Relaxed surfaces of CsHf5Sc17Se24S12 (P2/m)

Miller indices refer to the conventional cell with roughly a = 6.5 Å, b = 11.4 Å, c = 20.9 Å, beta = 90.2°. A slab's termination, or an adsorbate's site, needn't be the most stable one. Unless it was free, the lattice is the bulk crystal's, which may come from another functional.

A (001) slab (2 Cs, 10 Hf, 24 S, 34 Sc and 48 Se atoms), relaxed in r2SCAN+rVV10:
118
Lattice="11.35 0 0 0 13.0054 0 0 0 37.3031" pbc="T T F"
Cs 0 12.994 8.331
Se 5.675 1.05 10.965
Se 1.896 1.073 11.036
Se 9.454 1.073 11.036
Se 0 4.276 10.966
Se 3.791 4.32 11.013
Se 7.559 4.32 11.013
Se 1.878 7.569 11.016
Se 5.675 7.555 10.952
Se 9.472 7.569 11.016
Se 0 10.776 10.994
Se 3.782 10.833 11.013
Se 7.568 10.833 11.013
Hf 5.675 5.429 12.414
Hf 5.675 11.914 12.428
Hf 0 2.176 12.481
Sc 3.81 2.16 12.507
Sc 7.54 2.16 12.507
Sc 1.889 5.391 12.492
Sc 9.461 5.391 12.492
Hf 0 8.606 12.476
Sc 3.787 8.646 12.487
Sc 7.563 8.646 12.487
Sc 1.891 11.885 12.53
Sc 9.459 11.885 12.53
S 1.794 3.245 13.991
S 5.675 3.187 13.988
S 9.556 3.245 13.991
S 0 6.436 13.977
S 3.885 6.495 13.982
S 7.465 6.495 13.982
S 1.793 9.741 13.991
S 5.675 9.686 13.969
S 9.557 9.741 13.991
S 0 12.939 13.981
S 3.886 13 13.988
S 7.464 13 13.988
Sc 5.675 1.073 15.387
Sc 0 4.337 15.435
Sc 5.675 7.578 15.372
Sc 0 10.828 15.428
Se 0 2.176 17.073
Se 3.813 2.169 17.088
Se 7.537 2.169 17.088
Se 1.884 5.409 17.085
Se 5.675 5.4 17.097
Se 9.466 5.409 17.085
Se 0 8.676 17.074
Se 3.814 8.673 17.086
Se 7.536 8.673 17.086
Se 1.884 11.912 17.087
Se 5.675 11.902 17.098
Se 9.466 11.912 17.087
Sc 3.758 6.497 18.649
Sc 7.592 6.497 18.649
Sc 0 12.997 18.65
Sc 1.854 3.244 18.652
Hf 5.675 3.244 18.652
Sc 9.496 3.244 18.652
Sc 0 6.497 18.653
Sc 1.855 9.747 18.652
Hf 5.675 9.747 18.652
Sc 9.495 9.747 18.652
Sc 3.758 12.997 18.654
Sc 7.592 12.997 18.654
Se 1.884 1.079 20.218
Se 5.675 1.088 20.207
Se 9.466 1.079 20.218
Se 0 4.313 20.23
Se 3.813 4.319 20.215
Se 7.537 4.319 20.215
Se 1.884 7.581 20.216
Se 5.675 7.591 20.205
Se 9.466 7.581 20.216
Se 0 10.817 20.229
Se 3.814 10.82 20.217
Se 7.536 10.82 20.217
Sc 0 2.151 21.868
Sc 5.675 5.416 21.916
Sc 0 8.665 21.875
Sc 5.675 11.915 21.931
S 0 0.053 23.326
S 1.794 3.243 23.312
S 9.556 3.243 23.312
S 5.675 3.301 23.315
S 3.886 6.494 23.315
S 7.464 6.494 23.315
S 0 6.555 23.322
S 1.793 9.752 23.312
S 5.675 9.807 23.334
S 9.557 9.752 23.312
S 3.885 12.998 23.321
S 7.465 12.998 23.321
Sc 1.889 1.098 24.811
Sc 9.461 1.098 24.811
Hf 0 4.313 24.822
Sc 3.81 4.328 24.796
Sc 7.54 4.328 24.796
Sc 1.891 7.608 24.773
Sc 9.459 7.608 24.773
Sc 3.787 10.847 24.816
Sc 7.563 10.847 24.816
Hf 0 10.888 24.827
Hf 5.675 1.059 24.889
Hf 5.675 7.58 24.875
Se 0 2.212 26.337
Se 3.791 2.168 26.29
Se 7.559 2.168 26.29
Se 1.896 5.415 26.267
Se 5.675 5.438 26.338
Se 9.454 5.415 26.267
Se 0 8.718 26.309
Se 3.782 8.66 26.29
Se 7.568 8.66 26.29
Se 1.878 11.925 26.287
Se 9.472 11.925 26.287
Se 5.675 11.939 26.351
Cs 0 6.5 28.972

A (010) slab (1 Cs, 5 Hf, 12 S, 17 Sc and 24 Se atoms), relaxed in r2SCAN+rVV10 with the first 18 atoms held:
59
Lattice="6.5027 0 0 -0.0072 20.9231 0 0 0 25.8671" pbc="T T F"
S 6.499 4.673 11.893
S -0.003 16.25 11.893
Sc 0 0 12.021
Se 4.326 1.565 11.967
Sc 4.337 6.161 11.973
Se 2.166 7.648 11.996
Se 4.329 13.275 11.996
Sc 2.158 14.762 11.973
Se 2.17 19.359 11.967
Sc 3.251 0 13.924
Se 1.085 1.566 13.896
Sc 1.111 6.139 13.883
Se 5.422 7.619 13.891
Se 1.074 13.304 13.891
Sc 5.384 14.784 13.883
Se 5.41 19.357 13.896
S 3.253 4.658 13.984
S 3.242 16.265 13.984
Se 2.182 7.373 7.988
Se 4.314 13.551 7.988
Se 4.427 1.489 8.187
Se 2.069 19.434 8.187
S 6.329 4.699 8.336
S 0.166 16.224 8.336
Sc 0 0 8.467
Sc 4.347 6.212 8.504
Sc 2.148 14.712 8.504
Hf 3.251 0 10.029
Hf 1.101 6.244 10.002
Hf 5.395 14.679 10.002
Se 1.133 1.602 10.111
Sc 5.403 3.275 10.105
S 3.267 4.671 10.138
Se 5.478 7.783 10.137
Se 1.017 13.14 10.137
S 3.229 16.252 10.138
Sc 1.092 17.648 10.105
Se 5.363 19.321 10.111
S 0.028 4.653 15.74
S 6.467 16.27 15.74
Se 4.364 1.603 15.768
Sc 2.163 3.174 15.807
Se 2.278 7.748 15.762
Se 4.218 13.176 15.762
Sc 4.332 17.749 15.807
Se 2.132 19.32 15.768
Sc 0 0 15.892
Hf 4.387 6.156 15.863
Cs -0.004 10.462 15.867
Hf 2.109 14.767 15.863
Sc 3.251 0 17.438
Sc 1.119 6.158 17.373
Sc 5.377 14.765 17.373
S 3.111 4.695 17.547
S 3.384 16.229 17.547
Se 1.201 1.514 17.731
Se 5.294 19.409 17.731
Se 5.484 7.408 17.855
Se 1.011 13.515 17.855

A (110) slab (2 Cs, 10 Hf, 24 S, 34 Sc and 48 Se atoms), relaxed in r2SCAN+rVV10 with the first 59 atoms held:
118
Lattice="13.0808 0 0 -0.0036 20.9231 0 0 0 27.6771" pbc="T T F"
Sc 9.842 0.003 11.939
S 3.241 4.675 11.908
S 9.791 4.661 11.906
Sc 5.522 6.142 11.929
Se 1.162 7.708 11.938
Se 7.724 7.667 11.902
Hf 1.157 14.679 11.945
S 3.241 16.253 11.903
S 9.786 16.268 11.912
Se 7.696 19.348 11.946
Sc 3.353 0.003 11.969
Se 5.52 1.569 11.959
Se 12.075 1.567 11.98
Sc 7.692 3.22 11.958
Sc 1.153 3.279 11.955
Sc 12.075 6.164 11.965
Se 5.51 13.307 11.963
Se 12.051 13.278 11.959
Hf 7.676 14.767 11.983
Se 1.144 19.371 11.967
Hf 0.075 0.003 13.838
Sc 6.616 0.003 13.838
Se 2.225 1.568 13.831
Se 8.79 1.569 13.832
S 0.103 4.679 13.788
S 6.646 4.676 13.783
Sc 8.814 6.142 13.815
Sc 2.236 6.165 13.822
Se 4.439 7.623 13.834
Se 10.976 7.651 13.837
Cs 6.614 10.465 13.838
Se 2.252 13.279 13.838
Se 8.789 13.307 13.842
Se 4.438 19.361 13.843
Se 11.003 19.362 13.845
Sc 4.414 14.788 13.861
Sc 10.992 14.765 13.853
S 0.044 16.251 13.887
S 6.581 16.254 13.893
Sc 3.389 0.004 15.736
Sc 9.878 0.004 15.707
Se 5.531 1.581 15.73
Se 12.084 1.559 15.708
Hf 5.552 6.163 15.693
Hf 12.07 6.251 15.731
Se 7.718 7.623 15.713
Se 1.176 7.652 15.717
Se 12.065 13.221 15.738
Sc 1.153 14.766 15.711
Sc 7.706 14.788 15.747
Sc 5.536 17.71 15.717
Sc 12.074 17.651 15.721
Se 1.153 19.362 15.696
Se 7.708 19.361 15.717
S 3.442 4.662 15.763
S 9.986 4.677 15.772
Se 5.504 13.263 15.774
S 3.437 16.269 15.769
S 9.987 16.254 15.768
Se 12.159 0.896 7.78
Se 12.092 13.625 7.92
Se 5.524 13.681 7.857
Se 7.77 19.455 8.142
S 9.653 16.268 8.264
S 3.073 16.363 8.282
Sc 9.943 20.869 8.436
Sc 1.126 14.838 8.476
Sc 7.678 14.765 8.471
Se 4.365 7.233 9.703
Se 10.897 7.249 9.667
Cs 12.577 10.545 9.774
Sc 4.456 14.799 9.867
Sc 10.95 14.825 9.932
Se 4.274 19.505 9.924
Sc 0.07 0.211 10.018
Sc 8.784 17.741 10.009
Se 8.715 1.564 10.054
S 0.255 4.733 10.115
S 6.831 4.67 10.095
Se 2.254 13.192 10.1
Sc 6.565 20.732 10.092
Se 2.207 1.631 10.152
Se 8.794 13.197 10.159
S 0.137 16.304 10.22
S 6.647 16.272 10.184
Sc 2.395 17.702 10.202
Se 11.018 19.319 10.184
Hf 2.237 6.14 10.334
Hf 8.791 6.112 10.314
Hf 10.994 14.762 17.343
Hf 4.433 14.822 17.368
Se 8.763 1.671 17.464
Sc 4.294 3.24 17.48
S 6.553 4.595 17.461
S 0.048 4.683 17.491
Se 4.468 7.704 17.516
Se 10.968 7.759 17.545
Sc 0.147 0.198 17.587
Sc 11.026 3.312 17.624
S 6.418 16.244 17.561
S 12.925 16.278 17.577
Se 4.497 19.334 17.585
Sc 6.6 20.752 17.607
Se 11.017 19.368 17.659
Se 2.365 1.416 17.775
Sc 8.793 6.143 17.779
Sc 2.262 6.167 17.781
Se 8.86 13.696 17.956
Se 2.286 13.755 17.973
Hf 9.848 0.135 19.124
Sc 5.55 6.103 19.191
Sc 12.103 6.204 19.228
S 3.6 4.561 19.386
S 10.149 4.655 19.418
Se 11.964 1.479 19.599
Se 7.687 7.205 19.807
Se 1.19 7.252 19.814
Se 7.696 20.168 19.967

A (102) slab (2 Cs, 10 Hf, 24 S, 34 Sc and 48 Se atoms), relaxed in r2SCAN+rVV10 with the first 59 atoms held:
118
Lattice="11.35 0 0 0 24.6319 0 0 0 25.8608" pbc="T T F"
Se 0 4.255 10.926
Se 3.784 4.208 10.971
Se 7.566 4.208 10.971
Sc 1.897 2.369 11.071
Sc 9.453 2.369 11.071
S 3.887 0.536 11.244
S 7.463 0.536 11.244
S 0 0.57 11.188
Hf 5.675 2.438 11.165
Se 3.813 21.381 11.45
Se 7.537 21.381 11.45
Sc 5.675 23.412 11.423
Sc 1.856 19.485 11.537
Hf 5.675 19.485 11.537
Sc 9.494 19.485 11.537
Se 0 21.389 11.46
Sc 5.675 15.557 11.65
Se 0 17.58 11.613
Se 3.813 17.589 11.623
Se 7.537 17.589 11.623
S 3.887 13.802 11.829
S 7.463 13.802 11.829
Hf 5.675 11.899 11.909
S 0 13.768 11.885
Sc 1.897 11.968 12.003
Sc 9.453 11.968 12.003
Se 0 10.083 12.147
Se 3.784 10.129 12.103
Se 7.566 10.129 12.103
Se 1.89 2.47 13.714
Se 9.46 2.47 13.714
Se 5.675 2.552 13.745
Hf 0 0.671 13.843
Sc 3.807 0.659 13.866
Sc 7.543 0.659 13.866
S 1.796 23.442 13.993
S 9.554 23.442 13.993
S 5.675 23.486 13.957
Se 1.884 19.672 14.203
Se 5.675 19.668 14.189
Se 9.466 19.672 14.203
Sc 0 21.644 14.157
Cs 0 5.453 14.298
Sc 0 17.769 14.298
Sc 3.76 17.769 14.298
Sc 7.59 17.769 14.298
Sc 0 13.894 14.44
Se 1.884 15.866 14.394
Se 5.675 15.87 14.408
Se 9.466 15.866 14.394
S 1.796 12.096 14.604
S 5.675 12.052 14.64
S 9.554 12.096 14.604
Sc 3.807 10.247 14.731
Sc 7.543 10.247 14.731
Hf 0 10.235 14.754
Se 1.89 8.436 14.883
Se 5.675 8.354 14.852
Se 9.46 8.436 14.883
Se 1.869 5.383 7.508
Se 9.481 5.383 7.508
Se 5.675 5.525 7.564
Se 1.834 22.937 8.2
Se 9.516 22.937 8.2
Sc 3.906 3.94 8.351
Sc 7.444 3.94 8.351
Hf 0 3.95 8.378
S 1.766 2.003 8.503
S 9.584 2.003 8.503
Sc 0 0.267 8.747
S 5.675 2.135 8.659
Se 5.675 23.101 8.715
S 1.734 15.474 8.833
S 9.617 15.474 8.833
Se 1.867 19.265 8.826
Se 9.483 19.265 8.826
Sc 0 21.241 8.829
Cs 0 8.208 8.933
Se 5.675 19.411 8.905
Sc 3.798 21.332 8.856
Sc 7.552 21.332 8.856
Sc 0 17.305 9.06
S 5.675 15.484 9.202
Se 1.865 11.973 9.257
Se 5.675 11.96 9.255
Se 9.485 11.973 9.257
Sc 3.763 13.83 9.348
Sc 7.587 13.83 9.348
Hf 0 13.793 9.472
Hf 5.675 23.476 16.378
Se 0 0.667 16.522
Sc 1.887 23.422 16.466
Sc 9.463 23.422 16.466
Se 3.8 0.62 16.582
Se 7.55 0.62 16.582
S 0 21.757 16.627
Sc 5.675 20.014 16.766
Hf 5.675 15.982 16.944
Sc 1.823 15.955 16.981
Sc 9.527 15.955 16.981
Se 0 17.827 17.024
Se 3.85 17.958 17.04
Se 7.5 17.958 17.04
S 3.938 21.754 16.982
S 7.412 21.754 16.982
Sc 5.675 12.281 17.075
Se 0 14.134 17.127
S 0 10.463 17.245
S 3.9 10.619 17.298
S 7.45 10.619 17.298
Hf 5.675 8.639 17.42
Sc 1.785 8.637 17.5
Sc 9.565 8.637 17.5
Se 3.865 14.353 17.693
Se 7.485 14.353 17.693
Se 0 6.922 17.964
Se 3.8 7.325 18.425
Se 7.55 7.325 18.425

A (021) slab (2 Cs, 10 Hf, 24 S, 34 Sc and 48 Se atoms), relaxed in r2SCAN+rVV10 with the first 49 atoms held:
118
Lattice="6.5027 0 0 -0.0144 43.3581 0 0 0 29.5106" pbc="T T F"
Se 5.407 2.956 12.424
Se 2.174 24.613 12.43
S 6.499 9.435 12.519
S 3.246 31.101 12.531
Sc 1.083 1.295 12.874
Sc 4.33 23.031 12.859
S 6.434 21.627 13.24
S 3.182 43.302 13.241
Se 4.326 6.454 13.404
Se 1.078 28.14 13.425
Hf 2.133 20.191 13.629
Se 5.422 12.801 13.676
Se 2.159 34.508 13.667
Hf 5.421 41.786 13.652
Sc 3.244 26.622 13.808
Sc 0 4.958 13.865
Se 4.267 18.739 14.023
Se 1.05 40.378 14.034
Sc 1.111 11.37 14.056
Sc 4.33 33.079 14.078
Se 2.177 3.434 14.223
Se 5.41 25.118 14.245
S 3.253 9.968 14.541
S 6.491 31.663 14.545
Cs -0.004 16.039 14.755
S 0.004 0.415 14.965
S 3.242 22.11 14.969
Se 1.085 6.96 15.265
Se 4.318 28.644 15.288
Sc 2.151 42.358 15.433
Se 2.229 13.339 15.488
Sc 5.384 20.708 15.454
Se 5.431 35.058 15.477
Sc -0.007 27.12 15.645
Sc 3.251 5.456 15.703
Se 1.074 19.277 15.835
Se 4.322 40.929 15.843
Hf 4.363 11.887 15.882
Hf 1.06 33.65 15.859
Se 5.417 3.938 16.085
Se 2.17 25.624 16.107
S 0.062 10.452 16.271
S 3.299 32.134 16.27
Sc 5.413 30.784 16.636
Sc 2.165 9.047 16.652
S 3.249 0.977 16.98
S -0.003 22.644 16.992
Se 4.321 7.465 17.081
Se 1.088 29.122 17.087
Se 2.166 10.995 8.044
Se 5.42 32.697 8.065
Sc 4.325 10.029 8.883
Sc 1.062 31.689 8.892
S 6.303 8.52 9.081
S 3.048 30.203 9.076
Se 1.198 27.08 9.739
Se 4.425 5.394 9.77
Se 5.463 11.964 10.045
Se 2.211 33.63 10.056
Hf 1.079 10.43 10.281
Hf 4.321 32.057 10.278
Sc 0.021 4.057 10.412
Sc 3.274 25.715 10.401
Se 5.305 24.153 10.55
Se 2.079 2.516 10.558
S 3.256 8.972 10.862
S -0.003 30.646 10.872
Sc 5.389 7.612 11.172
Sc 2.133 29.194 11.154
S 0.126 42.81 11.542
Se 1.143 6.02 11.599
S 3.359 21.155 11.562
Se 4.361 27.696 11.614
Se 2.147 12.297 11.828
Se 5.393 33.953 11.835
Hf 3.253 4.444 11.948
Sc 0.001 26.096 11.906
Se 4.301 40.132 11.928
Se 1.034 18.452 12.021
Sc 5.393 19.787 12.017
Sc 2.161 41.47 12.024
Sc 4.325 10.891 12.29
Sc 1.093 32.533 12.285
Cs 6.314 37.238 12.782
Sc 2.17 21.186 17.224
Sc 5.39 42.874 17.248
Sc 1.102 12.29 17.493
Se 5.465 13.635 17.483
Sc 4.308 34 17.493
Se 2.156 35.289 17.513
Sc 6.491 5.974 17.609
Hf 3.242 27.636 17.566
Se 1.083 41.464 17.641
Se 4.349 19.781 17.681
Se 2.131 4.381 17.889
S 3.139 10.93 17.947
Se 5.354 26.059 17.909
S 6.348 32.621 17.952
Sc 1.106 24.463 18.341
Sc 4.354 2.854 18.365
S 6.487 1.425 18.64
S 3.238 23.106 18.651
Se 1.191 7.931 18.954
Se 4.416 29.561 18.951
Sc 3.218 6.355 19.108
Sc 6.474 28.021 19.101
Hf 5.415 21.647 19.23
Hf 2.142 43.342 19.211
Se 1.032 20.114 19.466
Se 4.262 41.792 19.45
Se 2.071 26.684 19.739
Se 5.294 4.999 19.77
S 3.429 1.862 20.427
S 0.19 23.558 20.43
Sc 5.417 0.373 20.62
Sc 2.169 22.049 20.632
Se 1.051 42.727 21.434
Se 4.329 21.081 21.465

A (021) slab (3 Cs, 15 Hf, 36 S, 51 Sc and 72 Se atoms), relaxed in r2SCAN+rVV10 with the first 54 atoms held:
177
Lattice="6.5027 0 0 -0.0144 43.3581 0 0 0 34.9877" pbc="T T F"
Se 1.085 6.96 15.265
Se 4.318 28.644 15.288
Sc 2.151 42.358 15.433
Se 2.229 13.339 15.488
Sc 5.384 20.708 15.454
Se 5.431 35.058 15.477
Sc -0.007 27.12 15.645
Sc 3.251 5.456 15.703
Se 1.074 19.277 15.835
Se 4.322 40.929 15.843
Hf 4.363 11.887 15.882
Hf 1.06 33.65 15.859
Se 5.417 3.938 16.085
Se 2.17 25.624 16.107
S 0.062 10.452 16.271
S 3.299 32.134 16.27
Sc 5.413 30.784 16.636
Sc 2.165 9.047 16.652
S 3.249 0.977 16.98
S -0.003 22.644 16.992
Se 4.321 7.465 17.081
Se 1.088 29.122 17.087
Se 5.422 13.791 17.323
Sc 2.158 21.186 17.304
Se 2.159 35.498 17.317
Sc 5.377 42.879 17.27
Sc 0 5.942 17.494
Hf 3.244 27.621 17.494
Sc 1.111 12.364 17.718
Se 4.329 19.745 17.671
Sc 4.33 34.057 17.684
Se 1.066 41.452 17.665
Se 2.181 4.42 17.907
Se 5.4 26.12 17.901
S 3.253 10.908 18.008
S -0.011 32.599 17.996
Sc 4.338 2.837 18.336
Sc 1.075 24.459 18.352
S 6.441 1.433 18.717
S 3.189 23.109 18.718
Se 1.085 7.947 18.903
Se 4.318 29.619 18.881
Hf 2.14 -0.002 19.106
Se 2.166 14.314 19.144
Hf 5.428 21.592 19.129
Se 5.415 35.966 19.153
Sc 3.251 6.428 19.285
Sc -0.007 28.123 19.342
Se 1.057 20.185 19.511
Sc 1.104 34.535 19.533
Se 4.26 41.904 19.5
Sc 4.337 12.885 19.555
Se 5.417 4.924 19.722
Se 2.17 26.599 19.7
Se 2.164 10.942 8.019
Se 5.419 32.66 8.017
Sc 4.329 10.007 8.868
Sc 1.057 31.671 8.88
S 6.3 8.489 9.075
S 3.035 30.185 9.072
Se 1.176 27.082 9.729
Se 4.422 5.37 9.758
Se 5.468 11.948 10.022
Se 2.212 33.63 10.016
Hf 4.321 32.043 10.237
Hf 1.087 10.416 10.267
Sc 6.499 4.036 10.445
Sc 3.225 25.707 10.438
Se 2.06 2.502 10.537
Se 5.271 24.166 10.513
S 3.261 8.962 10.864
S -0.009 30.66 10.875
Sc 5.386 7.624 11.17
Sc 2.107 29.17 11.161
S 3.386 21.127 11.525
S 0.149 42.808 11.531
Se 1.123 6 11.629
Se 4.328 27.696 11.629
Se 2.151 12.284 11.792
Se 5.388 33.953 11.778
Hf 3.25 4.438 11.915
Se 1.009 18.437 11.916
Sc 6.474 26.098 11.901
Se 4.286 40.131 11.884
Sc 5.373 19.764 12.085
Sc 2.146 41.448 12.074
Sc 4.337 10.914 12.273
Sc 1.097 32.576 12.259
Se 5.373 2.916 12.458
S 6.497 9.432 12.504
Se 2.124 24.596 12.47
S 3.234 31.132 12.501
Sc 1.088 1.338 12.845
Sc 4.325 23.059 12.809
Cs 6.279 37.132 12.806
S 6.462 21.644 13.268
S 3.226 43.321 13.267
Se 4.302 6.405 13.395
Se 1.051 28.109 13.415
Hf 2.108 20.153 13.535
Hf 5.378 41.783 13.562
Se 5.43 12.816 13.679
Se 2.184 34.543 13.67
Sc 0.003 4.976 13.93
Sc 3.234 26.63 13.861
Sc 1.113 11.371 14.038
Sc 4.325 33.007 14.002
Se 4.22 18.639 14.057
Se 1.016 40.313 14.056
Se 2.193 3.44 14.192
Se 5.412 25.136 14.218
S 3.254 9.957 14.538
S 0.004 31.682 14.536
Cs 0.181 16.126 14.639
S 6.498 0.377 14.928
S 3.228 22.063 14.927
S 0.002 11.494 20.035
S 3.26 33.184 20.021
S 3.241 1.92 20.437
S 6.492 23.581 20.429
Cs 6.275 39.118 20.445
Se 4.311 8.43 20.782
Se 1.075 30.111 20.756
Se 5.472 14.937 20.888
Se 2.263 36.591 20.928
Sc 5.392 0.53 20.971
Sc 2.157 22.178 20.977
Sc -0.001 6.923 21.069
Sc 3.249 28.591 21.141
Se 4.322 20.704 21.29
Se 1.057 42.419 21.293
Hf 1.103 13.507 21.437
Hf 4.372 35.061 21.461
Se 2.198 5.472 21.585
Se 5.434 27.139 21.553
S 3.272 11.938 21.719
S 0.022 33.585 21.691
Sc 5.406 10.619 22.117
Sc 2.158 32.119 22.181
S 0.001 2.443 22.471
Se 1.129 8.969 22.518
S 3.251 24.108 22.472
Se 4.358 30.637 22.517
Sc 2.156 0.968 22.722
Sc 5.397 22.624 22.713
Sc 4.35 13.873 22.894
Sc 1.11 35.446 22.898
Hf 3.259 7.473 23.061
Se 2.18 15.113 23.079
Sc 0.001 29.112 23.09
Se 5.476 36.779 23.076
Se 1.086 21.254 23.185
Se 4.33 42.947 23.183
Se 2.15 27.535 23.345
Se 5.381 5.887 23.357
S 3.102 34.094 23.444
S 6.328 12.442 23.453
Sc 1.111 4.29 23.806
Sc 4.366 25.979 23.823
S 3.234 2.912 24.112
S 6.484 24.576 24.101
Se 4.436 9.375 24.445
Sc 0.007 7.864 24.535
Se 1.217 31.079 24.456
Sc 3.255 29.501 24.553
Hf 5.407 1.471 24.717
Hf 2.151 23.138 24.704
Se 4.271 21.591 24.954
Se 1.011 43.288 24.956
Se 2.075 6.496 25.212
Se 5.31 28.159 25.244
S 0.191 3.385 25.896
S 3.438 25.041 25.9
Sc 2.165 1.877 26.111
Sc 5.414 23.543 26.095
Se 4.326 0.923 26.954
Se 1.068 22.588 26.954

A (101) slab (2 Cs, 10 Hf, 24 S, 34 Sc and 48 Se atoms), relaxed in r2SCAN+rVV10 with the first 50 atoms held:
118
Lattice="11.35 0 0 0 21.9082 0 0 0 28.4639" pbc="T T F"
Sc 1.897 11.86 11.915
Sc 9.453 11.86 11.915
Se 1.884 19.87 12.102
Se 5.675 19.862 12.089
Se 9.466 19.87 12.102
Se 0 10.072 12.53
Se 3.784 10.106 12.476
Se 7.566 10.106 12.476
Sc 0 18.052 12.674
Sc 3.76 18.052 12.674
Sc 7.59 18.052 12.674
Se 0 4.124 12.818
Se 3.784 4.09 12.873
Se 7.566 4.09 12.873
Se 1.884 16.235 13.247
Se 9.466 16.235 13.247
Se 5.675 16.242 13.259
Sc 1.897 2.336 13.433
Sc 9.453 2.336 13.433
Hf 5.675 2.427 13.507
Sc 0 14.338 13.788
S 0 0.624 14.001
S 3.887 0.605 14.064
S 7.463 0.605 14.064
S 1.796 12.639 14.4
S 5.675 12.606 14.446
S 9.554 12.639 14.4
Sc 5.675 20.86 14.68
Hf 0 10.877 15.015
Sc 3.807 10.882 14.99
Sc 7.543 10.882 14.99
Se 0 18.912 15.225
Se 3.813 18.901 15.217
Se 7.537 18.901 15.217
Se 5.675 9.081 15.584
Se 1.89 9.168 15.593
Se 9.46 9.168 15.593
Cs 0 6.134 15.779
Sc 1.856 17.088 15.779
Hf 5.675 17.088 15.779
Sc 9.494 17.088 15.779
Se 1.89 3.1 15.966
Se 9.46 3.1 15.966
Se 5.675 3.188 15.975
Se 0 15.264 16.334
Se 3.813 15.276 16.341
Se 7.537 15.276 16.341
Hf 0 1.392 16.544
Sc 3.807 1.386 16.569
Sc 7.543 1.386 16.569
S 1.865 14.363 8.04
S 9.485 14.363 8.04
Se 5.675 3.123 8.437
S 5.675 14.516 8.376
Se 3.849 20.672 8.63
Se 7.501 20.672 8.63
Sc 5.675 0.571 8.889
Sc 3.682 12.979 8.922
Sc 7.668 12.979 8.922
Hf 0 13.185 8.987
Se 0 20.871 8.973
Se 1.941 4.631 9.338
Se 9.409 4.631 9.338
Se 5.675 11.107 9.311
Se 1.798 11.157 9.369
Se 9.552 11.157 9.369
Sc 1.803 19.123 9.636
Sc 9.547 19.123 9.636
Cs 0 7.922 9.664
Hf 5.675 19.097 9.704
Se 0 17.316 10.035
Se 3.813 17.283 10.029
Se 7.537 17.283 10.029
Sc 3.723 3.13 10.418
Sc 7.627 3.13 10.418
Hf 0 3.387 10.411
Sc 5.675 15.263 10.657
S 1.79 1.527 10.932
S 9.56 1.527 10.932
S 5.675 1.387 11.177
S 3.874 13.61 11.371
S 7.476 13.61 11.371
S 0 13.652 11.414
Sc 0 21.736 11.541
Hf 5.675 11.753 11.794
Sc 5.675 13.374 16.928
S 1.813 21.507 17.032
S 5.675 21.476 17.029
S 9.537 21.507 17.032
S 0 11.886 17.287
S 3.893 11.715 17.483
S 7.457 11.715 17.483
Sc 0 19.819 17.807
Hf 5.675 9.812 18
Sc 1.972 10.157 18.078
Sc 9.378 10.157 18.078
Se 5.675 17.833 18.314
Se 1.894 17.864 18.366
Se 9.456 17.864 18.366
Sc 3.822 16.013 18.823
Sc 7.528 16.013 18.823
Sc 0 16.061 18.822
Se 0 2.097 19.028
Se 3.882 2.054 19.064
Se 7.468 2.054 19.064
Se 3.714 8.636 19.095
Se 7.636 8.636 19.095
Hf 5.675 0.034 19.473
Sc 1.996 0.24 19.485
Sc 9.354 0.24 19.485
Se 5.675 14.309 19.476
Sc 0 12.717 19.599
Se 1.872 14.43 19.79
Se 9.478 14.43 19.79
Se 0 10.144 20.014
S 0 20.629 20.064
S 3.806 20.736 20.368
S 7.544 20.736 20.368
